Relaxed structures: Y4ZnP4O

In Y4ZnP4O, every P atom was replaced by N or As. Each began in the structure of Y4ZnP4O, and the atoms and the lattice relaxed within its symmetry.

Y4ZnAs4O (P-43m), held on the lattice of Y4ZnP4O, relaxed in PBEsol (VASP):
{"group": "P-43m", "cell": {"a": 5.843}, "sites": [["As", "4e", 0.268, 0.268, 0.732], ["O", "1a", 0, 0, 0], ["Y", "4e", 0.2194, 0.2194, 0.2194], ["Zn", "1b", 0.5, 0.5, 0.5]]}
